Relaxed structures from a DFT study of Nb on Sn's site next to Zn on Sn's site in SnO2 (P42/mnm)

They can include metastable forms, forms that only their symmetry keeps from distorting, and reference structures, such as a clean host or a free molecule. Many lattices were held, and may come from another functional. Learned potentials proposed many of the starting structures, and made any amorphous part.

A supercell with the defect (1 Nb, 80 O, 38 Sn and 1 Zn atoms, charge -1), relaxed in r2SCAN:
120
Lattice="9.5191 -4.7596 -6.4013 -4.7596 -9.5191 6.4013 -9.5191 4.7596 -6.4013" pbc="T T T"
Nb 0 -0.001 -12.678
O 0.951 -0.955 -11.386
O 1.455 -3.309 -9.618
O -1.438 -1.441 -9.632
O -3.303 1.464 -9.619
Zn 0.001 -0.001 -9.499
O -3.84 -5.699 -7.998
O -0.923 -3.845 -8
O 3.812 -3.828 -8.012
Sn 2.346 -2.353 -8
Sn -2.335 -2.336 -8.03
O -3.835 -0.917 -8.005
O -5.688 0.924 -8.011
O 0.938 -0.942 -7.948
O -3.325 -8.089 -6.412
O -1.463 -6.229 -6.39
O 3.299 -6.211 -6.404
Sn -0.004 -4.767 -6.4
Sn -4.751 -4.742 -6.408
Sn 4.738 -4.736 -6.404
O -3.298 -3.292 -6.427
O 1.469 -3.337 -6.389
O 6.176 -3.269 -6.409
O -6.214 -1.456 -6.405
O -1.46 -1.459 -6.386
Sn -4.757 0.003 -6.407
Sn 0 0 -6.428
O -8.041 1.409 -6.407
O -3.329 1.475 -6.389
O -5.711 -8.565 -4.985
O -0.919 -8.607 -4.82
O 3.84 -8.588 -4.799
Sn -2.394 -7.162 -4.781
Sn -7.153 -7.118 -4.809
Sn 2.38 -7.14 -4.801
Sn 7.154 -7.118 -4.781
O -3.833 -5.679 -4.817
O 0.92 -5.692 -4.799
O 5.679 -5.672 -4.82
O -5.676 -3.824 -4.801
O -0.93 -3.839 -4.801
O 3.823 -3.831 -4.791
Sn -7.139 -2.38 -4.803
Sn -2.385 -2.383 -4.808
Sn 2.367 -2.373 -4.8
O -8.602 -0.937 -4.801
O -3.839 -0.927 -4.798
O 0.919 -0.922 -4.786
O -5.681 0.908 -4.799
Sn -7.125 2.357 -4.809
O -1.456 -10.984 -3.217
Sn -0.009 -9.526 -3.205
Sn 4.768 -9.517 -3.2
O -3.321 -8.079 -3.23
O 1.452 -8.066 -3.204
O 6.213 -8.068 -3.196
O -6.214 -6.211 -3.217
O -1.453 -6.212 -3.196
O 3.308 -6.214 -3.204
Sn -9.519 -4.764 -3.196
Sn -4.757 -4.77 -3.205
Sn -0.008 -4.763 -3.2
Sn 4.769 -4.754 -3.205
O -8.063 -3.307 -3.201
O -3.306 -3.306 -3.201
O 1.443 -3.302 -3.197
O -10.972 -1.455 -3.201
O -6.216 -1.454 -3.201
O -1.461 -1.456 -3.193
Sn -9.521 0.009 -3.205
Sn -4.759 0.003 -3.196
Sn 0 0 -3.182
O -3.296 1.451 -3.194
Sn 2.394 -11.902 -1.597
O 0.929 -10.444 -1.61
O -0.924 -8.603 -1.604
O 3.834 -8.591 -1.608
Sn -7.105 -7.168 -1.599
Sn -2.424 -7.185 -1.629
Sn 2.38 -7.14 -1.606
O -8.571 -5.692 -1.611
O -3.836 -5.676 -1.598
O 0.926 -5.688 -1.607
O -10.443 -3.845 -1.591
O -5.676 -3.826 -1.605
O -0.92 -3.821 -1.597
Sn -11.893 -2.382 -1.598
Sn -7.139 -2.38 -1.602
Sn -2.385 -2.379 -1.598
Sn 2.366 -2.377 -1.597
O -8.602 -0.934 -1.604
O -3.836 -0.916 -1.591
O 0.906 -0.909 -1.551
O -5.697 -8.578 -1.547
O -1.43 -10.995 0.013
O 3.282 -10.929 -0.006
Sn -0.003 -9.523 -0.006
O -3.299 -8.061 0.016
O 1.455 -8.064 -0.003
O -10.935 -6.251 -0.008
O -6.228 -6.183 0.012
O -1.461 -6.228 -0.025
Sn -9.497 -4.784 -0.003
Sn -4.755 -4.753 0.001
Sn -0.008 -4.778 -0.007
O -8.058 -3.31 -0.002
O -3.296 -3.291 0.011
O -1.434 -1.431 -0.011
O 0.922 -10.429 1.602
O -5.678 -8.598 1.616
O -0.92 -8.593 1.604
Sn -7.126 -7.146 1.601
Sn -2.374 -7.138 1.593
O -8.582 -5.689 1.61
O -3.829 -5.682 1.6
O -0.926 -3.842 1.585
O -1.463 -10.971 3.207
O -3.298 -8.065 3.208
O -6.202 -6.218 3.205
O -5.666 -8.611 4.85
